Relaxed structures from a DFT study of N on O's site in amorphous In-Zn oxide (In:Zn = 5:1)

They can include metastable forms and reference structures, such as a clean host or a free molecule. Learned potentials proposed many of the starting structures, and made any amorphous part.

A periodic cell (In60NO101Zn12, charge -1), relaxed in HSE06:
174
Lattice="13.2354 0 0 0 13.2354 0 0 0 13.2354" pbc="T T T"
O 10.955 2.963 0.128
O 3.405 4.288 0.121
In 6.849 0.656 0.241
Zn 0.01 6.272 0.321
O 0.691 11.69 0.411
In 6.885 6.27 0.481
O 8.366 1.963 0.746
In 12.916 3.012 0.744
O 4.885 6.913 0.865
O 9.081 8.531 0.896
O 11.284 10.431 0.902
In 4.217 8.91 1.077
O 0.169 1.001 1.233
O 6.69 4.234 1.158
O 11.194 6.188 1.158
In 11.186 8.4 1.27
O 5.536 12.724 1.31
Zn 4.919 3.465 1.363
O 1.565 6.291 1.36
O 3.672 10.848 1.414
In 12.071 12.344 1.447
O 3.49 2.01 1.573
Zn 2.469 4.676 1.839
O 1.316 9.413 1.815
O 6.385 9.572 1.8
In 1.815 11.398 2.168
O 0.985 3.564 2.336
O 10.634 0.103 2.51
In 7.862 3.049 2.494
O 6.992 6.793 2.579
In 8.135 8.552 2.676
In 1.647 1.597 2.764
O 11.533 3.61 2.817
O 4.178 4.679 2.835
In 4.442 0.693 2.943
In 1.338 7.617 2.861
In 10.564 5.553 3.02
In 4.973 6.527 3.083
O 3.533 8.027 3.118
O 12.356 8.037 3.098
In 6.19 11.256 3.071
O 7.734 12.601 3.098
O 2.555 12.992 3.139
O 5.969 2.259 3.317
O 13.181 11.748 3.252
O 8.743 4.693 3.366
In 10.877 1.811 3.66
O 9.532 7.368 3.818
O 13.121 1.682 4.045
O 8.827 1.969 4.005
In 9.545 12.271 3.993
O 10.514 10.457 4.076
In 13.093 3.879 4.242
In 12.578 9.926 4.153
O 7.775 9.736 4.314
O 3.145 2.061 4.351
Zn 4.415 3.49 4.375
O 0.976 5.81 4.358
O 5.035 10.11 4.528
O 5.387 12.833 4.517
In 7.924 6.107 4.617
In 7.12 0.909 4.683
O 1.187 8.731 4.69
O 11.466 5.361 4.923
In 3.198 9.162 4.937
O 5.922 6.708 5.032
In 12.975 13.051 5.004
O 10.954 0.213 5.198
In 12.679 7.037 5.223
In 9.613 9.107 5.395
In 6.338 8.755 5.607
O 3.812 4.809 5.681
O 8.41 12.92 5.841
O 11.656 8.677 5.864
O 13.084 11.102 5.9
Zn 2.284 1.928 6.045
Zn 5.02 11.523 6.044
O 11.154 2.855 6.221
O 0.854 3.45 6.166
In 1.853 5.3 6.239
O 8.226 7.759 6.168
O 1.242 0.343 6.346
O 6.447 2.281 6.28
Zn 10.171 4.497 6.29
O 8.179 4.948 6.383
O 4.118 8.097 6.49
O 3.188 10.661 6.516
In 10.108 1.078 6.938
In 4.814 6.12 6.92
O 6.602 10.178 7.033
O 0.243 6.436 7.069
In 1.566 11.748 7.128
O 9.848 10.319 7.306
In 11.99 10.033 7.44
In 7.98 11.733 7.511
In 5.286 1.285 7.618
O 3.368 1.991 7.724
In 12.731 2.768 7.725
O 5.598 12.527 7.67
In 7.231 3.589 7.79
O 10.293 5.706 7.909
In 8.359 6.635 7.885
O 11.985 0.845 7.995
O 2.869 5.696 8.038
Zn 3.653 9.278 7.965
O 9.161 2.801 8.235
O 6.18 7.157 8.203
O 5.281 4.485 8.434
O 9.144 13.213 8.438
O 0.126 11.135 8.511
In 12.105 6.356 8.612
Zn 6.683 9.192 8.815
O 11.538 8.506 8.904
In 3.304 3.776 9.037
O 2.76 12.272 8.963
O 1.179 2.766 9.11
O 6.552 1.872 9.217
O 12.118 4.161 9.283
O 7.864 5.13 9.313
Zn 4.747 11.811 9.319
O 8.403 8.068 9.437
O 2.337 8.936 9.392
In 9.694 9.753 9.432
O 4.919 9.862 9.362
In 2.149 0.955 9.536
O 7.811 10.81 9.458
In 9.911 4.278 9.631
In 2.152 6.851 9.627
In 8.632 1.426 9.842
In 11.737 13.083 9.792
In 5.952 5.933 9.926
In 1.38 10.972 10.147
O 0.159 6.735 10.203
O 10.788 11.33 10.279
O 3.638 2.147 10.412
O 4.17 7.016 10.54
O 0.548 13.109 10.542
O 10.656 1.385 10.592
O 2.358 4.946 10.648
Zn 5.497 1.336 10.813
In 0.487 3.955 10.823
O 10.545 5.945 10.885
In 12.197 8.301 10.971
Zn 7.398 11.936 10.981
O 5.456 12.539 11.014
In 3.947 9.098 11.066
O 8.851 3.186 11.172
O 0.022 10.001 11.322
In 8.931 7.211 11.37
O 10.221 8.907 11.456
O 8.079 0.444 11.676
O 2.715 10.716 11.722
O 5.843 5.225 11.846
O 7.104 7.749 12.157
O 1.073 2.427 12.255
In 10.423 10.992 12.333
In 7.19 3.604 12.357
In 3.767 6.067 12.431
O 2.945 0.243 12.458
O 5.24 9.933 12.542
O 8.332 11.132 12.503
In 0.87 0.261 12.593
In 9.953 1.342 12.587
N 5.625 2.152 12.597
In 3.37 2.294 12.606
O 12.798 4.706 12.566
O 2.857 8.132 12.693
In 10.596 4.894 12.77
O 8.605 5.507 12.777
In 4.229 11.877 12.833
O 11.231 12.918 12.804
O 12.72 8.031 13.03
In 1.135 9.562 12.999
In 7.267 9.559 13.111
